Relaxed surfaces of Sc3S4Na (R-3m)

Miller indices refer to the conventional cell with roughly a = 3.7 Å, c = 37.6 Å. A slab's termination, or an adsorbate's site, needn't be the most stable one. Unless it was free, the lattice is the bulk crystal's, which may come from another functional.

A (01-18) slab (4 Na, 16 S and 12 Sc atoms), relaxed in r2SCAN+rVV10:
32
Lattice="3.7069 0 0 0 15.1568 0 0 0 23.1559" pbc="T T F"
S 0 3.532 7.323
S 0 0.004 7.538
Na 1.853 5.736 7.469
S 0 11.552 7.536
S 0 8.006 7.627
Sc 1.853 1.895 7.755
Sc 1.853 9.74 7.87
Sc 1.853 13.347 7.886
S 1.853 1.827 10.206
Na 0 3.96 10.158
Sc 0 11.617 10.229
S 1.853 6.065 10.281
Sc 0 7.815 10.277
S 1.853 9.722 10.321
S 1.853 13.383 10.347
Sc 0 15.155 10.263
S 0 7.864 12.809
S 0 11.525 12.835
S 0 0.026 12.875
Sc 1.853 6.093 12.893
Sc 1.853 9.63 12.927
Sc 1.853 13.433 12.879
Na 1.853 2.13 12.998
S 0 4.264 12.95
Sc 0 7.901 15.27
Sc 0 11.507 15.286
Sc 0 4.196 15.401
S 1.853 13.241 15.529
S 1.853 6.086 15.618
S 1.853 9.696 15.62
Na 0 0.355 15.686
S 1.853 2.559 15.833

A (0001) slab (2 Na, 8 S and 6 Sc atoms), relaxed in r2SCAN+rVV10:
16
Lattice="3.7069 0 0 0 6.4206 0 0 0 27.4076" pbc="T T F"
Na 0 6.417 7.728
S 1.853 1.08 9.275
S 0 4.267 9.288
Sc 0 2.164 10.678
Sc 1.853 5.324 10.686
S 0 0.005 12.206
S 1.853 3.204 12.215
Sc 1.853 1.07 13.704
Sc 0 4.28 13.704
S 0 2.135 15.202
S 1.853 5.357 15.192
Sc 1.853 3.236 16.722
Sc 0 6.397 16.729
S 1.853 1.06 18.132
S 0 4.294 18.12
Na 0 2.144 19.68

A (0 1 -1 11) slab (10 Na, 40 S and 30 Sc atoms), relaxed in r2SCAN+rVV10:
80
Lattice="7.4139 0 0 1.8535 17.1756 0 0 0 26.5891" pbc="T T F"
Na 7.414 14.122 7.405
S 1.854 15.981 7.822
S 5.56 15.982 7.822
Sc 1.853 0.45 8.346
S 3.705 2.271 8.323
S 7.416 2.271 8.323
Sc 5.56 0.471 8.36
Sc 5.56 3.949 8.947
S 3.708 5.785 8.868
S 7.413 5.785 8.868
Sc 1.854 3.956 8.952
S 3.707 9.283 9.145
S 7.414 9.295 9.136
Sc 1.852 7.598 9.345
Sc 5.562 7.599 9.343
Na 1.881 11.363 9.693
Na 5.532 11.363 9.693
S 7.414 13.543 10.082
S 3.707 13.552 10.122
Sc 1.886 15.319 10.319
Sc 5.528 15.319 10.319
S 3.707 17.158 10.765
S 7.414 17.151 10.784
Sc 3.692 1.837 10.993
Sc 7.429 1.837 10.993
S 1.854 3.59 11.388
S 5.56 3.581 11.385
Sc 3.7 5.379 11.555
Sc 7.421 5.378 11.556
S 1.853 7.188 11.769
S 5.561 7.182 11.764
Na 3.708 9.28 12.029
Na 7.413 9.285 12.021
S 1.854 11.331 12.471
S 5.56 11.331 12.472
Sc 3.707 13.092 12.669
Sc 7.414 13.089 12.675
S 1.849 14.938 12.958
S 5.565 14.938 12.958
Sc 3.707 16.747 13.264
Sc 7.414 16.753 13.325
S 3.702 1.386 13.631
S 7.419 1.386 13.631
Sc 1.853 3.235 13.914
Sc 5.561 3.232 13.921
S 3.708 4.993 14.117
S 7.413 4.993 14.118
Na 1.854 7.039 14.568
Na 5.56 7.044 14.56
S 3.706 9.142 14.825
S 7.415 9.136 14.82
Sc 1.847 10.946 15.033
Sc 5.567 10.945 15.034
S 3.707 12.743 15.204
S 7.414 12.734 15.201
Sc 1.838 14.488 15.596
Sc 5.576 14.488 15.596
S 3.707 16.349 15.805
S 7.414 16.341 15.824
Sc 3.74 1.005 16.27
Sc 7.381 1.005 16.27
S 1.854 2.781 16.507
S 5.56 2.773 16.467
Na 3.735 4.961 16.896
Na 7.386 4.961 16.896
Sc 3.705 8.725 17.246
Sc 7.416 8.727 17.244
S 5.561 7.041 17.444
S 1.853 7.029 17.453
Sc 3.707 12.375 17.642
Sc 7.414 12.369 17.637
S 1.855 10.539 17.722
S 5.559 10.539 17.721
Sc 3.707 15.853 18.229
Sc 7.414 15.875 18.243
S 1.852 14.053 18.266
S 5.562 14.053 18.266
S 3.707 0.343 18.767
S 7.414 0.343 18.767
Na 1.854 2.202 19.184

A (01-15) slab (8 Na, 32 S and 24 Sc atoms), relaxed in r2SCAN+rVV10:
64
Lattice="7.4139 0 0 1.8535 13.604 0 0 0 26.7063" pbc="T T F"
Na 5.559 3.233 7.395
S 3.718 1.294 7.581
S 7.403 1.296 7.583
Sc 7.414 13.413 8.333
Sc 3.706 13.458 8.318
S 1.86 11.534 8.508
S 5.554 11.534 8.509
S 1.853 8.041 9.201
S 5.561 8.035 9.203
Sc 3.708 9.845 9.213
Sc 7.413 9.846 9.209
S 5.56 4.595 9.901
Sc 3.69 6.361 9.898
Sc 7.43 6.361 9.897
S 1.853 4.618 9.997
Na 3.662 2.421 10.234
Na 7.458 2.421 10.235
S 1.854 0.277 10.736
S 5.56 0.282 10.739
Sc 1.852 12.106 11.181
Sc 5.562 12.106 11.181
S 3.706 10.386 11.611
S 7.415 10.383 11.609
Sc 1.855 8.625 11.836
Sc 5.559 8.629 11.838
S 3.712 6.789 12.303
S 7.409 6.791 12.302
Sc 1.855 4.919 12.627
Sc 5.559 4.917 12.632
S 3.708 3.204 12.968
S 7.413 3.205 12.968
Na 1.853 1.119 13.356
Na 5.561 1.121 13.35
S 1.854 12.639 13.738
S 5.559 12.64 13.738
Sc 3.708 10.928 14.074
Sc 7.413 10.925 14.079
S 1.859 9.053 14.405
S 5.555 9.055 14.403
Sc 3.709 7.215 14.868
Sc 7.412 7.219 14.871
S 1.853 5.461 15.097
S 5.561 5.458 15.095
Sc 3.706 3.738 15.525
Sc 7.415 3.739 15.526
S 1.854 1.958 15.967
S 5.56 1.963 15.97
Na 5.605 13.423 16.473
Na 9.223 13.423 16.472
S 7.414 11.226 16.71
Sc 1.837 9.483 16.809
Sc 5.577 9.483 16.808
S 3.707 11.249 16.806
Sc 1.855 5.999 17.497
Sc 5.559 5.999 17.493
S 3.707 7.809 17.503
S 7.414 7.803 17.505
S 3.714 4.31 18.197
S 7.407 4.31 18.198
Sc 1.853 2.432 18.373
Sc 5.561 2.386 18.388
S 3.696 0.946 19.126
S 7.425 0.944 19.124
Na 3.708 12.612 19.311
